Relaxed structures from a DFT study of a Si dangling bond (backed by three Si) near the interface of SiO2 on Si(001) (model 3)

They can include metastable forms and reference structures, such as a clean host or a free molecule. Learned potentials proposed many of the starting structures, and made any amorphous part.

A reaction's end (H7O69Si133, net moment 1 μB), relaxed in r2SCAN:
209
Lattice="10.8886 0 0 0 10.8886 0 0.5359 0.1607 30.0152" pbc="T T T"
O 2.813 8.188 0.143
O 8.324 2.693 0.241
Si 4.397 4.12 0.636
Si 1.66 7.097 0.604
Si 3.937 9.308 0.613
Si 1.303 1.29 0.72
Si 7.248 1.555 0.767
Si 9.437 3.762 0.832
Si 9.146 9.095 0.758
Si 7.481 7.363 0.887
Si 2.814 5.408 1.855
Si 5.566 8.194 1.947
Si 2.842 0.028 1.967
Si 5.678 2.77 2.049
Si 8.335 5.488 2.006
Si 0.098 8.198 1.972
Si 8.293 10.84 2.099
Si 0.048 2.609 2.177
Si 4.235 1.383 3.328
Si 1.49 4.079 3.328
Si 4.216 6.753 3.272
Si 1.463 9.563 3.346
Si 6.982 4.143 3.417
Si 9.726 6.784 3.387
Si 6.841 9.552 3.407
Si 9.631 1.257 3.519
Si 2.854 8.15 4.643
Si 2.861 2.731 4.694
Si 0.175 5.426 4.748
Si 5.559 5.462 4.729
Si 8.282 8.159 4.691
Si 5.537 0.038 4.766
Si 8.298 2.723 4.771
Si 0.148 10.839 4.817
Si 1.506 1.37 6.093
Si 6.919 1.382 6.121
Si 4.211 4.088 6.082
Si 9.685 4.07 6.104
Si 1.527 6.81 6.078
Si 6.934 6.817 6.086
Si 4.179 9.515 6.065
Si 9.633 9.487 6.113
Si 8.301 5.436 7.433
Si 0.133 8.139 7.442
Si 5.563 8.181 7.439
Si 2.842 10.879 7.444
Si 0.144 2.71 7.469
Si 5.566 2.742 7.462
Si 2.868 5.452 7.457
Si 8.291 10.89 7.459
Si 4.201 1.368 8.79
Si 9.655 1.355 8.834
Si 1.508 4.076 8.812
Si 6.946 4.09 8.817
Si 4.225 6.816 8.828
Si 9.669 6.779 8.799
Si 1.474 9.52 8.805
Si 6.913 9.543 8.814
Si 8.288 8.146 10.125
Si 2.873 2.722 10.175
Si 8.291 2.727 10.195
Si 11.026 5.418 10.161
Si 5.599 5.451 10.181
Si 2.842 8.18 10.178
Si 5.547 10.926 10.159
Si 11.019 10.872 10.184
Si 1.516 1.35 11.525
Si 6.878 1.394 11.549
Si 4.246 4.085 11.542
Si 1.501 6.768 11.519
Si 6.964 6.81 11.54
Si 9.623 9.49 11.497
Si 4.19 9.583 11.527
Si 9.677 4.083 11.552
Si 10.959 8.082 12.834
Si 5.579 8.218 12.82
Si 8.214 10.84 12.812
Si 11.058 2.704 12.87
Si 2.906 5.447 12.895
Si 8.323 5.449 12.928
Si 5.565 2.771 12.99
Si 2.85 10.921 12.954
Si 9.595 1.309 14.077
Si 1.429 9.43 14.131
Si 1.562 4.054 14.235
Si 4.277 6.888 14.208
Si 9.665 6.787 14.337
Si 6.887 9.523 14.259
Si 4.203 1.408 14.385
Si 6.97 4.155 14.352
Si 10.884 10.747 15.391
Si 8.378 2.673 15.544
Si 2.812 8.172 15.526
Si 11.102 5.387 15.603
Si 8.266 8.195 15.644
Si 5.762 5.758 15.654
Si 5.582 10.901 15.681
Si 3.048 2.972 15.762
O 1.071 0.881 16.095
Si 10.114 3.639 16.795
Si 7.264 1.147 16.936
Si 4.216 4.629 16.872
Si 1.79 6.562 16.901
Si 4 9.632 16.892
Si 9.405 9.757 16.914
Si 0.828 1.999 17.243
Si 6.91 7.134 17.249
O 2.342 2.6 17.255
O 3.013 5.608 17.436
O 8.347 10.905 17.447
H 3.092 10.564 17.619
O 5.009 4.002 18.149
O 6.744 1.986 18.237
H 9.72 4.011 18.166
O 1.077 7.211 18.214
O 9.991 8.995 18.246
Si 5.379 8.54 18.383
O 11.204 1.196 18.552
Si 6.308 3.402 18.888
O 7.554 4.45 18.89
O 9.557 6.43 18.939
Si 10.613 7.671 18.959
Si 7.979 6.018 19.111
O 5.993 9.82 19.238
O 4.771 7.517 19.526
Si 10.92 1.215 20.139
O 5.847 3.132 20.397
O 9.328 1.158 20.495
O 11.027 8.103 20.463
O 4.669 0.795 20.75
O 0.67 2.582 20.685
O 7.7 6.319 20.696
Si 5.651 10.403 20.718
O 0.695 10.75 20.754
O 3.259 2.956 21.025
Si 4.558 7.67 21.131
Si 4.723 2.34 21.238
O 1.589 4.953 21.406
Si 10.924 9.416 21.404
O 7.035 10.886 21.375
O 3.035 7.255 21.474
O 4.906 9.207 21.531
Si 8.594 0.243 21.627
Si 1.782 3.333 21.575
O 9.345 9.698 21.658
O 5.518 6.696 21.983
Si 7.01 6.109 22.152
Si 2.337 6.062 22.316
O 6.97 4.555 22.619
O 5.221 2.506 22.774
O 0.775 9.147 22.805
O 8.754 0.969 23.054
O 1.522 2.818 23.082
O 3.487 5.241 23.108
O 7.749 6.949 23.322
O 1.364 6.681 23.439
Si 6.205 3.503 23.596
H 1.972 3.237 23.823
Si 0.677 8.039 23.973
O 10.044 7.687 24.298
O 7.236 2.595 24.443
Si 8.09 1.223 24.497
O 5.337 4.353 24.667
Si 3.92 5.116 24.65
Si 8.573 7.215 24.686
O 7.138 10.846 24.892
O 2.738 4.211 25.309
O 4.045 6.568 25.335
O 1.377 8.6 25.298
O 9.314 1.419 25.537
O 8.647 5.833 25.548
O 7.935 8.419 25.566
O 5.416 8.837 25.71
Si 6.856 9.583 25.878
H 2.837 10.587 25.877
O 0.751 2.697 26.17
Si 4.546 7.658 26.425
Si 2.151 9.425 26.451
Si 2.04 3.563 26.616
Si 10.148 2.233 26.65
O 9.334 3.604 26.977
Si 8.958 5.188 27.003
O 3.253 8.387 27.079
O 3.134 2.612 27.323
O 5.311 4.156 27.424
O 6.921 10.199 27.384
O 5.433 6.838 27.521
O 1.66 4.77 27.612
O 1.09 9.95 27.559
O 5.381 1.449 27.744
O 10.213 6.007 27.655
O 10.355 1.192 27.885
O 7.626 5.36 27.903
Si 4.579 2.823 28.012
H 8.634 8.205 27.979
Si 6.031 5.449 28.114
H 8.074 7.784 28.218
Si 6.156 0.223 28.48
Si 0.586 5.518 28.555
Si 11.033 10.773 28.583
O 9.928 9.754 29.205
O 1.371 6.723 29.292
O 5.106 10.172 29.286
O 7.221 0.905 29.48
O 4.419 3.119 29.598
O 10.895 4.448 29.609
O 5.741 5.38 29.714
H 2.36 2.402 29.751
O 0.982 0.343 29.88

A reaction's end (H7O69Si133, net moment 1 μB), relaxed in r2SCAN under constraints:
209
Lattice="10.8886 0 0 0 10.8886 0 0.5359 0.1607 30.0152" pbc="T T T"
O 8.322 2.7 0.247
O 2.815 8.193 0.152
Si 4.406 4.108 0.628
Si 1.66 7.1 0.604
Si 3.936 9.316 0.623
Si 1.302 1.302 0.721
Si 7.252 1.558 0.775
Si 9.434 3.773 0.833
Si 7.454 7.381 0.787
Si 9.145 9.108 0.768
Si 2.822 5.409 1.846
Si 2.84 0.039 1.97
Si 8.328 5.518 1.975
Si 0.099 8.207 1.975
Si 5.576 8.213 1.952
Si 5.679 2.772 2.055
Si 8.298 10.849 2.115
Si 0.043 2.618 2.181
Si 4.234 1.388 3.333
Si 1.491 4.087 3.323
Si 4.221 6.761 3.265
Si 1.464 9.571 3.349
Si 6.986 4.162 3.403
Si 9.72 6.79 3.383
Si 6.839 9.567 3.421
Si 9.632 1.269 3.53
Si 2.855 8.154 4.64
Si 2.859 2.739 4.695
Si 0.168 5.434 4.742
Si 5.56 5.469 4.725
Si 8.282 8.167 4.696
Si 5.533 0.045 4.775
Si 8.294 2.74 4.768
Si 0.15 10.847 4.821
Si 1.507 1.377 6.096
Si 6.917 1.394 6.12
Si 4.212 4.096 6.08
Si 9.684 4.078 6.106
Si 1.523 6.817 6.072
Si 6.931 6.823 6.087
Si 4.176 9.518 6.069
Si 9.633 9.495 6.115
Si 8.299 5.443 7.434
Si 0.132 8.145 7.443
Si 5.561 8.185 7.441
Si 2.84 10.885 7.447
Si 0.142 2.716 7.47
Si 5.563 2.75 7.462
Si 2.865 5.458 7.452
Si 8.288 10.898 7.457
Si 4.2 1.373 8.79
Si 9.654 1.36 8.835
Si 1.507 4.082 8.812
Si 6.945 4.096 8.818
Si 4.222 6.82 8.828
Si 9.668 6.785 8.8
Si 1.472 9.525 8.806
Si 6.912 9.549 8.813
Si 8.287 8.152 10.125
Si 2.871 2.727 10.175
Si 8.289 2.731 10.196
Si 11.025 5.423 10.162
Si 5.595 5.455 10.181
Si 2.84 8.184 10.179
Si 5.546 10.93 10.16
Si 11.016 10.876 10.184
Si 1.514 1.354 11.524
Si 6.876 1.397 11.55
Si 4.244 4.087 11.543
Si 1.499 6.771 11.521
Si 6.961 6.814 11.539
Si 9.621 9.494 11.498
Si 4.189 9.587 11.528
Si 9.675 4.086 11.552
Si 10.957 8.085 12.834
Si 5.577 8.22 12.82
Si 8.212 10.842 12.814
Si 11.056 2.707 12.87
Si 2.904 5.449 12.896
Si 8.32 5.452 12.927
Si 5.563 2.772 12.991
Si 2.848 10.923 12.954
Si 9.594 1.31 14.077
Si 1.427 9.432 14.131
Si 1.56 4.054 14.235
Si 4.277 6.889 14.209
Si 9.662 6.789 14.337
Si 6.885 9.524 14.26
Si 4.201 1.409 14.386
Si 6.968 4.157 14.351
Si 10.882 10.748 15.392
Si 8.375 2.673 15.543
Si 2.811 8.173 15.525
Si 11.099 5.388 15.601
Si 8.262 8.195 15.646
Si 5.761 5.757 15.655
Si 5.579 10.9 15.682
Si 3.046 2.973 15.764
O 1.069 0.881 16.096
Si 10.111 3.64 16.793
Si 7.262 1.146 16.935
Si 4.215 4.628 16.873
Si 1.789 6.562 16.898
Si 3.997 9.63 16.893
Si 9.403 9.756 16.915
Si 0.824 2 17.242
O 2.339 2.601 17.256
Si 6.908 7.132 17.252
O 3.011 5.608 17.435
O 8.345 10.905 17.447
H 3.088 10.562 17.619
O 6.739 1.985 18.235
O 5.006 4.002 18.152
H 9.718 4.013 18.164
O 1.073 7.211 18.21
O 9.988 8.993 18.247
Si 5.374 8.534 18.384
O 11.196 1.199 18.551
Si 6.304 3.399 18.889
O 7.552 4.446 18.893
O 9.555 6.428 18.939
Si 10.612 7.669 18.958
Si 7.978 6.013 19.113
O 5.987 9.813 19.24
O 4.765 7.51 19.527
Si 10.917 1.213 20.139
O 5.844 3.123 20.398
O 9.327 1.153 20.5
O 11.03 8.099 20.46
O 0.669 2.577 20.689
O 7.703 6.313 20.699
Si 5.65 10.392 20.723
O 0.697 10.747 20.745
O 4.669 0.784 20.759
O 3.257 2.947 21.028
Si 4.556 7.658 21.133
Si 4.722 2.331 21.242
O 1.587 4.947 21.406
Si 10.931 9.414 21.4
O 7.036 10.873 21.374
O 3.032 7.25 21.48
O 4.912 9.193 21.537
Si 8.594 0.233 21.629
Si 1.781 3.328 21.578
O 9.351 9.692 21.657
O 5.513 6.674 21.978
Si 7.009 6.097 22.153
Si 2.33 6.057 22.319
O 6.981 4.541 22.621
O 5.221 2.501 22.777
O 0.79 9.148 22.798
O 8.748 0.955 23.058
O 1.521 2.815 23.085
O 3.478 5.236 23.113
O 7.738 6.943 23.325
O 1.347 6.675 23.435
Si 6.211 3.493 23.598
H 1.974 3.232 23.826
Si 0.672 8.042 23.967
O 10.029 7.721 24.277
Si 8.094 1.208 24.505
O 7.231 2.576 24.451
O 5.345 4.356 24.661
Si 3.925 5.114 24.651
Si 8.576 7.205 24.682
O 7.159 10.822 24.919
O 2.753 4.204 25.318
O 4.05 6.569 25.328
O 1.37 8.593 25.297
O 9.328 1.412 25.531
O 8.693 5.811 25.517
O 7.919 8.373 25.597
O 5.411 8.841 25.731
Si 6.863 9.561 25.904
H 2.83 10.577 25.882
O 0.763 2.692 26.167
Si 4.54 7.653 26.43
Si 2.143 9.415 26.453
Si 10.161 2.227 26.643
Si 2.053 3.553 26.621
O 9.342 3.594 26.97
Si 8.972 5.177 26.982
O 3.241 8.374 27.081
O 3.143 2.592 27.325
O 5.31 4.144 27.416
O 6.939 10.167 27.415
O 5.418 6.826 27.525
O 1.675 4.756 27.622
O 1.081 9.938 27.562
O 5.401 1.436 27.735
O 10.223 5.988 27.653
H 8.874 8.098 27.842
O 10.365 1.195 27.883
O 7.622 5.354 27.851
Si 4.591 2.806 28.007
Si 6.035 5.438 28.1
Si 6.167 0.213 28.488
Si 0.596 5.509 28.556
Si 11.037 10.776 28.583
O 9.922 9.78 29.219
O 1.372 6.722 29.292
O 5.103 10.177 29.293
H 7.694 7.299 29.37
O 7.225 0.901 29.491
O 4.435 3.099 29.595
O 10.905 4.442 29.613
O 5.762 5.355 29.704
H 2.359 2.427 29.764
O 1.001 0.35 29.871

A reaction's end (H7O69Si133, net moment 1 μB), relaxed in r2SCAN:
209
Lattice="10.8886 0 0 0 10.8886 0 0.5359 0.1607 30.0152" pbc="T T T"
O 2.813 8.189 0.142
O 8.324 2.695 0.24
Si 4.398 4.12 0.635
Si 1.66 7.098 0.603
Si 3.936 9.31 0.613
Si 1.304 1.293 0.72
Si 7.248 1.557 0.766
Si 9.437 3.764 0.831
Si 9.146 9.096 0.757
Si 7.48 7.364 0.886
Si 2.813 5.408 1.853
Si 5.566 8.195 1.947
Si 2.842 0.03 1.967
Si 5.678 2.771 2.049
Si 8.335 5.49 2.005
Si 0.098 8.2 1.972
Si 8.292 10.841 2.098
Si 0.047 2.61 2.178
Si 4.234 1.384 3.328
Si 1.489 4.08 3.327
Si 4.215 6.755 3.271
Si 1.462 9.565 3.346
Si 6.982 4.145 3.417
Si 9.725 6.786 3.387
Si 6.841 9.553 3.407
Si 9.63 1.259 3.519
Si 2.853 8.151 4.643
Si 2.86 2.733 4.694
Si 0.174 5.428 4.748
Si 5.558 5.464 4.729
Si 8.281 8.16 4.691
Si 5.537 0.04 4.766
Si 8.297 2.725 4.771
Si 0.147 10.841 4.817
Si 1.505 1.371 6.093
Si 6.918 1.384 6.121
Si 4.21 4.089 6.082
Si 9.684 4.072 6.104
Si 1.526 6.812 6.078
Si 6.932 6.819 6.085
Si 4.178 9.517 6.065
Si 9.632 9.489 6.113
Si 8.299 5.438 7.433
Si 11.02 8.141 7.442
Si 5.561 8.183 7.439
Si 2.84 10.881 7.444
Si 0.142 2.712 7.47
Si 5.564 2.744 7.462
Si 2.867 5.453 7.457
Si 8.29 10.891 7.459
Si 4.2 1.369 8.79
Si 9.654 1.356 8.834
Si 1.507 4.077 8.813
Si 6.945 4.092 8.817
Si 4.224 6.817 8.828
Si 9.668 6.78 8.799
Si 1.473 9.521 8.805
Si 6.912 9.544 8.814
Si 8.287 8.148 10.125
Si 2.872 2.723 10.175
Si 8.29 2.728 10.195
Si 11.025 5.419 10.162
Si 5.598 5.452 10.181
Si 2.841 8.181 10.178
Si 5.546 10.927 10.159
Si 11.018 10.873 10.184
Si 1.516 1.351 11.525
Si 6.877 1.395 11.549
Si 4.245 4.085 11.542
Si 1.5 6.769 11.52
Si 6.963 6.811 11.54
Si 9.623 9.491 11.497
Si 4.189 9.584 11.528
Si 9.676 4.084 11.552
Si 10.959 8.082 12.834
Si 5.579 8.219 12.821
Si 8.213 10.841 12.813
Si 11.057 2.705 12.87
Si 2.905 5.448 12.896
Si 8.322 5.449 12.928
Si 5.565 2.771 12.991
Si 2.85 10.921 12.954
Si 9.595 1.309 14.077
Si 1.428 9.43 14.132
Si 1.561 4.053 14.236
Si 4.277 6.888 14.209
Si 9.665 6.787 14.338
Si 6.887 9.523 14.259
Si 4.203 1.409 14.386
Si 6.969 4.155 14.352
Si 10.884 10.747 15.391
Si 8.378 2.673 15.544
Si 2.812 8.172 15.526
Si 11.101 5.387 15.603
Si 8.265 8.195 15.644
Si 5.762 5.757 15.655
Si 5.582 10.901 15.681
Si 3.048 2.972 15.763
O 1.071 0.88 16.095
Si 10.114 3.638 16.796
Si 7.264 1.146 16.936
Si 4.216 4.628 16.873
Si 1.79 6.562 16.901
Si 3.999 9.632 16.892
Si 9.405 9.756 16.915
Si 0.828 1.998 17.243
Si 6.91 7.133 17.25
O 2.342 2.599 17.256
O 3.013 5.607 17.436
O 8.347 10.905 17.447
H 3.091 10.564 17.618
O 5.008 4.001 18.15
O 6.744 1.986 18.237
H 9.719 4.011 18.167
O 1.077 7.211 18.214
O 9.991 8.994 18.247
Si 5.378 8.539 18.382
O 11.205 1.194 18.552
Si 6.307 3.402 18.889
O 7.554 4.449 18.893
O 9.557 6.429 18.939
Si 10.614 7.67 18.96
Si 7.979 6.017 19.111
O 5.993 9.818 19.239
O 4.77 7.515 19.525
Si 10.921 1.212 20.139
O 5.846 3.13 20.398
O 9.329 1.153 20.495
O 11.027 8.102 20.463
O 0.67 2.579 20.686
O 7.702 6.321 20.697
Si 5.652 10.399 20.72
O 4.672 0.791 20.754
O 0.697 10.748 20.754
O 3.258 2.951 21.027
Si 4.557 7.667 21.13
Si 4.724 2.337 21.24
O 1.59 4.949 21.405
Si 10.928 9.415 21.406
O 7.037 10.88 21.376
O 3.034 7.252 21.474
O 4.907 9.203 21.532
Si 8.595 0.24 21.629
Si 1.782 3.33 21.576
O 9.349 9.696 21.664
O 5.516 6.691 21.98
Si 7.009 6.108 22.151
Si 2.337 6.059 22.315
O 6.973 4.553 22.618
O 5.223 2.506 22.776
O 0.782 9.144 22.805
O 8.754 0.971 23.053
O 1.52 2.817 23.083
O 3.488 5.238 23.107
O 7.743 6.95 23.324
O 1.365 6.676 23.44
Si 6.208 3.503 23.596
H 1.971 3.236 23.824
Si 0.677 8.035 23.973
O 10.043 7.686 24.289
O 7.238 2.596 24.445
Si 8.091 1.224 24.497
Si 3.922 5.116 24.65
O 5.34 4.355 24.666
Si 8.572 7.216 24.685
O 7.139 10.846 24.893
O 2.742 4.211 25.31
O 4.047 6.569 25.332
O 1.373 8.594 25.301
O 9.317 1.419 25.535
O 8.648 5.834 25.547
O 7.939 8.421 25.566
O 5.419 8.837 25.709
Si 6.858 9.583 25.879
H 2.835 10.583 25.87
O 0.753 2.698 26.169
Si 4.548 7.658 26.423
Si 2.151 9.423 26.45
Si 10.15 2.234 26.649
Si 2.041 3.564 26.616
O 9.335 3.605 26.975
Si 8.959 5.188 27.001
O 3.255 8.387 27.077
O 3.135 2.611 27.325
O 5.311 4.155 27.422
O 6.923 10.198 27.385
O 5.434 6.837 27.519
O 1.661 4.77 27.612
O 1.091 9.95 27.559
O 5.382 1.448 27.741
O 10.213 6.007 27.654
O 10.357 1.193 27.884
O 7.626 5.359 27.901
Si 4.581 2.822 28.011
H 8.635 8.194 27.963
Si 6.032 5.448 28.112
H 8.078 7.787 28.231
Si 6.157 0.223 28.479
Si 0.586 5.519 28.554
Si 11.035 10.774 28.582
O 9.93 9.756 29.205
O 1.37 6.725 29.291
O 5.106 10.173 29.285
O 7.22 0.907 29.48
O 4.423 3.117 29.598
O 10.896 4.449 29.609
O 5.741 5.379 29.713
H 2.361 2.409 29.755
O 0.986 0.346 29.878

A reaction's end (H7O69Si133, net moment 1 μB), relaxed in r2SCAN:
209
Lattice="10.8886 0 0 0 10.8886 0 0.5359 0.1607 30.0152" pbc="T T T"
O 2.797 8.208 0.141
O 8.323 2.722 0.234
H 7.403 9.137 0.334
Si 4.396 4.121 0.632
Si 1.642 7.119 0.595
Si 3.921 9.324 0.621
Si 1.297 1.3 0.726
Si 9.07 9.166 0.7
Si 7.238 1.594 0.761
Si 9.438 3.778 0.838
Si 7.422 7.382 0.772
Si 2.807 5.421 1.842
Si 5.552 8.208 1.941
Si 2.828 0.036 1.974
Si 8.323 5.489 1.998
Si 0.063 8.212 1.954
Si 5.669 2.786 2.058
Si 8.287 10.886 2.099
Si 0.044 2.617 2.182
Si 4.23 1.386 3.327
Si 1.489 4.088 3.32
Si 4.218 6.754 3.267
Si 1.446 9.561 3.338
Si 6.986 4.146 3.422
Si 9.71 6.79 3.373
Si 6.856 9.551 3.388
Si 9.634 1.269 3.532
Si 2.847 8.149 4.634
Si 2.858 2.737 4.693
Si 0.163 5.434 4.734
Si 5.558 5.463 4.73
Si 8.281 8.163 4.693
Si 5.539 0.033 4.752
Si 8.29 2.725 4.783
Si 0.147 10.839 4.82
Si 1.504 1.373 6.092
Si 6.913 1.374 6.121
Si 4.209 4.09 6.082
Si 9.682 4.076 6.103
Si 1.519 6.812 6.068
Si 6.929 6.822 6.085
Si 4.177 9.515 6.056
Si 9.63 9.49 6.115
Si 8.297 5.44 7.433
Si 11.02 8.14 7.441
Si 5.557 8.183 7.438
Si 2.842 10.881 7.44
Si 0.141 2.713 7.468
Si 5.561 2.74 7.46
Si 2.861 5.454 7.451
Si 8.287 10.888 7.462
Si 4.198 1.367 8.79
Si 9.653 1.356 8.833
Si 1.506 4.077 8.811
Si 6.943 4.089 8.814
Si 4.219 6.817 8.825
Si 9.667 6.78 8.8
Si 1.474 9.521 8.802
Si 6.909 9.541 8.816
Si 8.285 8.146 10.126
Si 2.87 2.722 10.175
Si 8.289 2.728 10.196
Si 11.024 5.419 10.162
Si 5.594 5.451 10.177
Si 2.839 8.181 10.179
Si 5.544 10.925 10.161
Si 11.017 10.872 10.182
Si 1.515 1.349 11.524
Si 6.876 1.394 11.55
Si 4.244 4.084 11.542
Si 1.499 6.768 11.521
Si 6.96 6.808 11.54
Si 9.622 9.49 11.497
Si 4.188 9.582 11.53
Si 9.675 4.082 11.553
Si 10.958 8.082 12.835
Si 5.579 8.217 12.823
Si 8.213 10.838 12.813
Si 11.057 2.704 12.87
Si 2.906 5.447 12.897
Si 8.321 5.448 12.929
Si 5.563 2.771 12.992
Si 2.849 10.92 12.956
Si 9.595 1.307 14.076
Si 1.428 9.429 14.134
Si 1.563 4.052 14.237
Si 4.28 6.886 14.213
Si 9.663 6.787 14.339
Si 6.887 9.521 14.263
Si 4.203 1.407 14.388
Si 6.968 4.155 14.354
Si 10.884 10.747 15.393
Si 8.378 2.672 15.542
Si 2.814 8.171 15.528
Si 11.102 5.387 15.601
Si 5.765 5.756 15.662
Si 8.265 8.193 15.651
Si 5.583 10.9 15.684
Si 3.049 2.972 15.767
O 1.069 0.885 16.092
Si 10.112 3.641 16.794
Si 7.266 1.148 16.937
Si 4.218 4.628 16.88
Si 1.791 6.56 16.901
Si 4 9.629 16.896
Si 9.406 9.757 16.919
Si 0.825 2.001 17.242
O 2.34 2.6 17.259
Si 6.913 7.132 17.264
O 3.013 5.606 17.439
O 8.347 10.905 17.449
H 3.092 10.562 17.621
O 6.75 1.994 18.236
O 5.011 4.005 18.159
H 9.711 4.016 18.163
O 1.075 7.21 18.212
O 9.991 8.995 18.251
Si 5.376 8.536 18.389
O 11.197 1.194 18.547
Si 6.31 3.403 18.897
O 7.554 4.454 18.916
O 9.559 6.432 18.955
Si 10.617 7.672 18.964
Si 7.982 6.021 19.138
O 5.989 9.815 19.246
O 4.764 7.512 19.53
Si 10.92 1.215 20.136
O 5.849 3.118 20.403
O 9.331 1.153 20.499
O 11.041 8.107 20.464
O 0.67 2.583 20.677
O 7.718 6.322 20.728
Si 5.656 10.389 20.732
O 0.705 10.755 20.749
O 4.672 0.78 20.771
O 3.259 2.945 21.021
Si 4.557 7.656 21.137
Si 4.722 2.33 21.245
O 1.59 4.949 21.4
Si 10.941 9.42 21.405
O 7.043 10.871 21.38
O 3.031 7.253 21.485
O 4.921 9.187 21.545
Si 8.601 0.236 21.633
Si 1.783 3.33 21.57
O 9.362 9.697 21.665
O 5.508 6.662 21.976
Si 7.007 6.102 22.175
Si 2.328 6.058 22.319
O 6.991 4.542 22.636
O 5.216 2.507 22.78
O 0.804 9.153 22.801
O 8.756 0.965 23.059
O 1.519 2.813 23.075
O 3.474 5.232 23.113
O 1.341 6.673 23.434
O 7.696 6.958 23.368
Si 6.212 3.49 23.604
H 1.973 3.223 23.819
Si 0.665 8.04 23.962
O 10.014 7.728 24.241
Si 8.099 1.202 24.507
O 7.216 2.558 24.458
Si 3.925 5.113 24.65
O 5.347 4.358 24.664
Si 8.578 7.209 24.702
O 7.195 10.794 24.918
O 2.756 4.202 25.318
O 4.049 6.572 25.321
O 1.343 8.578 25.309
O 9.323 1.422 25.539
O 8.719 5.804 25.516
O 7.967 8.359 25.677
O 5.451 8.821 25.712
H 2.849 10.562 25.774
Si 6.893 9.551 25.922
O 0.76 2.689 26.146
Si 4.552 7.657 26.415
Si 2.163 9.433 26.41
Si 10.163 2.234 26.647
Si 2.033 3.566 26.615
O 9.362 3.607 26.989
Si 8.967 5.184 26.992
O 3.263 8.404 27.052
O 3.107 2.615 27.353
O 5.282 4.149 27.419
O 6.93 10.18 27.424
O 5.406 6.83 27.526
O 1.15 10.011 27.532
O 1.618 4.783 27.584
O 5.363 1.436 27.726
O 10.174 6.031 27.696
O 7.599 5.349 27.831
O 10.373 1.204 27.887
Si 4.566 2.812 28.015
Si 6.017 5.44 28.098
Si 6.151 0.232 28.489
Si 0.572 5.533 28.556
Si 11.065 10.781 28.564
O 9.979 9.725 29.148
O 1.376 6.737 29.275
H 7.775 7.256 29.349
O 5.096 10.196 29.303
O 7.203 0.962 29.469
O 4.432 3.104 29.605
O 10.915 4.463 29.628
O 5.758 5.364 29.705
H 2.358 2.418 29.765
O 0.979 0.353 29.885
